Relaxed structures: In0.1875Al0.8125N/Al0.5625Ga0.4375N on GaN(0001)

Each layer is strained to the substrate's lattice, and an alloy is one quasirandom cell.

A superlattice of the two layers (Al35Ga9In4N48), relaxed in r2SCAN:
96
Lattice="6.364 0 0 -3.182 5.5114 0 0 0 30.4908" pbc="T T T"
N 3.179 1.69 0.64
N -1.461 4.672 0.627
N 1.463 4.668 0.633
N 0.002 1.838 0.775
Al 1.609 0.911 1.307
Al 4.755 0.911 1.301
Al 0 3.697 1.297
In 3.185 3.677 1.298
N 1.598 0.919 3.235
N 4.764 0.919 3.232
N -0.002 3.686 3.216
N 3.182 3.677 3.423
Al -0.001 1.847 3.805
Al 3.182 1.829 3.872
Al -1.576 4.6 3.856
Al 1.574 4.6 3.853
N -0.001 1.855 5.724
N -1.58 4.594 5.74
N 1.578 4.595 5.738
N 3.181 1.843 5.774
Al 1.583 0.91 6.297
Al 4.78 0.91 6.297
Al -0.001 3.694 6.33
Al 3.181 3.705 6.322
N 1.573 0.783 8.153
N 4.789 0.783 8.153
N 0 3.806 8.235
N 3.181 3.824 8.267
In 3.182 1.825 8.935
Al -1.573 4.615 8.879
Al 1.572 4.615 8.88
In -0.001 1.842 8.992
N -1.461 4.68 10.82
N 1.461 4.681 10.824
N 3.182 1.697 11.077
N 0 1.838 11.156
Al 1.603 0.89 11.625
Al 4.761 0.892 11.629
Al -0.001 3.719 11.564
In 3.183 3.724 11.577
N 1.592 0.889 13.538
N 4.772 0.891 13.545
N -0.002 3.694 13.502
N 3.184 3.675 13.713
Al 0.003 1.836 14.085
Al 3.179 1.812 14.139
Al -1.577 4.591 14.174
Al 1.577 4.587 14.168
N 3.146 1.841 16.034
N 0.036 1.857 16.006
N 1.579 4.547 16.054
N -1.581 4.588 16.068
Al 1.591 0.913 16.623
Ga 4.774 0.917 16.631
Al -0.002 3.666 16.64
Al 3.182 3.664 16.619
N 1.623 0.895 18.519
N -0.002 3.704 18.537
N 3.183 3.666 18.54
N 4.741 0.897 18.584
Ga 0.009 1.83 19.148
Al 3.173 1.834 19.129
Al -1.594 4.592 19.12
Al 1.593 4.581 19.123
N 3.142 1.811 21.034
N -1.593 4.634 21.032
N 1.591 4.589 21.022
N 0.036 1.812 21.102
Al 1.598 0.912 21.678
Ga 4.764 0.915 21.679
Ga -0.004 3.678 21.67
Ga 3.184 3.668 21.657
N 1.597 0.952 23.593
N -0.002 3.637 23.63
N 3.186 3.631 23.618
N 4.77 0.954 23.657
Al 0.01 1.832 24.209
Al 3.175 1.834 24.221
Ga -1.594 4.595 24.233
Ga 1.596 4.585 24.232
N 0.041 1.855 26.115
N 3.144 1.861 26.128
N 1.598 4.548 26.192
N -1.594 4.591 26.206
Al 1.591 0.924 26.733
Ga 4.778 0.928 26.729
Al 0.001 3.664 26.738
Al 3.184 3.666 26.771
N 1.619 0.908 28.628
N 0.001 3.7 28.632
N 4.749 0.908 28.681
N 3.184 3.67 28.696
Al 3.178 1.815 29.245
Al -1.568 4.607 29.228
Al 1.57 4.6 29.237
Ga 0.007 1.84 29.28
